Relaxed structures from a DFT study of the gas-phase ligand exchange RhCl3 + BH3 → RhHCl2 + BH2Cl

They can include metastable forms and fragments. Learned potentials proposed many of the starting structures.

The products' complex (1 B, 3 Cl, 3 H and 1 Rh atoms, singlet), relaxed in ωB97X-D3(BJ):
8
pbc="F F F"
Rh -0.484 -0.254 0.477
Cl -0.787 0.535 2.547
Cl -2.694 -0.338 0.146
Cl 2.152 0.35 -1.836
B 0.994 -0.199 -0.718
H -0.037 -0.923 -1.112
H -0.438 1.143 -0.067
H 1.293 -0.314 0.563

An intermediate (1 B, 3 Cl, 3 H and 1 Rh atoms, singlet), relaxed in ωB97X-D3(BJ):
8
pbc="F F F"
Rh 0.205 0.718 -0.297
Cl 2.006 1.33 -1.463
Cl -0.362 -1.353 -1.02
Cl -0.996 2.161 -1.504
B -0.261 -0.895 0.849
H -1.051 0.165 0.874
H -0.505 -1.727 1.658
H 0.963 -0.397 0.903

The reactants' complex (1 B, 3 Cl, 3 H and 1 Rh atoms, singlet), relaxed in ωB97X-D3(BJ):
8
pbc="F F F"
Rh 0.107 0.223 0.667
Cl 1.839 1.52 0.364
Cl 0.436 -0.386 2.759
Cl -1.6 1.563 0.912
B -0.181 -0.814 -1.078
H -0.158 0.506 -1.01
H 0.83 -1.314 -1.476
H -1.274 -1.297 -1.138
